Relaxed structures: In0.3125Ga0.6875As/Al0.5Ga0.5As0.625Sb0.375 on GaAs(001)

Each layer is strained to the substrate's lattice, and an alloy is one quasirandom cell.

A superlattice of the two layers (Al14As39Ga25In9Sb9), relaxed in r2SCAN:
96
Lattice="7.9917 0 0 0 7.9917 0 0 0 35.7736" pbc="T T T"
Ga 3.958 4.023 0.712
In 3.929 7.978 0.731
In 0.014 4.015 0.854
In 0.07 7.975 0.884
As 5.853 4.084 2.248
As 5.953 7.904 2.33
As 2.113 3.997 2.369
As 2.047 0.01 2.515
In 5.958 2.017 3.804
Ga 2.028 5.967 3.843
Ga 5.949 5.978 3.77
Ga 2.035 2.035 3.862
As 7.956 5.974 5.192
As 0.074 2.013 5.313
As 4.02 5.987 5.255
As 3.92 2.005 5.378
Ga 4.003 4.033 6.708
Ga 7.979 4.03 6.678
Ga 3.999 7.955 6.7
Ga 7.981 7.955 6.672
As 5.98 0.002 8.138
As 5.995 4 8.119
As 1.991 4.096 8.052
As 2 7.891 8.07
In 2.016 2.01 9.571
Ga 5.972 2.019 9.564
Ga 2.012 5.98 9.551
Ga 5.977 5.98 9.554
As 0.01 5.989 10.905
As 7.888 1.996 11.027
As 3.984 5.912 10.996
As 4.093 2.1 11.12
In 0.01 4.035 12.59
Ga 3.996 4.047 12.592
In 7.984 7.946 12.583
In 4.014 7.961 12.587
As 2.09 3.999 14.149
As 5.908 4.121 14.094
As 2.001 0.006 14.203
As 6.003 7.88 14.212
Ga 2.018 1.998 15.592
In 5.994 2.039 15.622
Ga 2.012 6 15.583
Ga 5.983 5.964 15.666
As 0.032 5.988 17.045
As 3.968 6.008 17.047
As 0.119 2.003 17.122
As 3.895 1.987 17.121
Ga 3.898 4.017 18.447
Al 0.138 4.015 18.481
Al 0.022 7.974 18.514
Al 3.986 7.976 18.506
As 2.02 7.973 19.934
As 5.982 7.984 19.931
As 2.034 4.012 20.002
Sb 5.984 3.988 19.954
Al 2.083 1.966 21.361
Al 2.085 6.024 21.387
Al 5.902 1.882 21.471
Ga 5.92 6.075 21.468
As 3.958 1.955 22.916
As 3.97 6.034 22.916
Sb 0.032 1.953 22.97
Sb 0.027 6.042 22.979
Ga 3.942 3.998 24.285
Ga 3.984 7.988 24.4
Ga 0.108 3.997 24.528
Al 0.003 0.004 24.671
As 5.91 0 25.946
As 2.099 3.997 25.909
Sb 5.943 3.991 25.93
As 2.078 7.99 25.925
Al 2.111 1.985 27.326
Ga 2.099 6.006 27.335
Ga 5.88 6.078 27.448
Ga 5.875 1.908 27.452
Sb 0.027 1.94 28.909
As 3.946 1.954 28.907
Sb 0.029 6.041 28.915
As 3.95 6.032 28.903
Ga 3.948 3.995 30.242
Al 3.966 7.99 30.378
Al 0.121 3.988 30.481
Al 0.008 0 30.652
As 2.093 0.012 31.94
As 2.111 3.984 31.856
Sb 5.936 3.984 31.888
As 5.882 7.985 31.924
Al 2.137 2.027 33.339
Al 2.138 5.965 33.287
Al 5.819 1.902 33.443
Ga 5.838 6.055 33.432
Sb 0.009 1.984 34.82
Sb 0.034 6.009 34.784
As 3.925 5.92 34.93
As 3.946 2.082 34.975
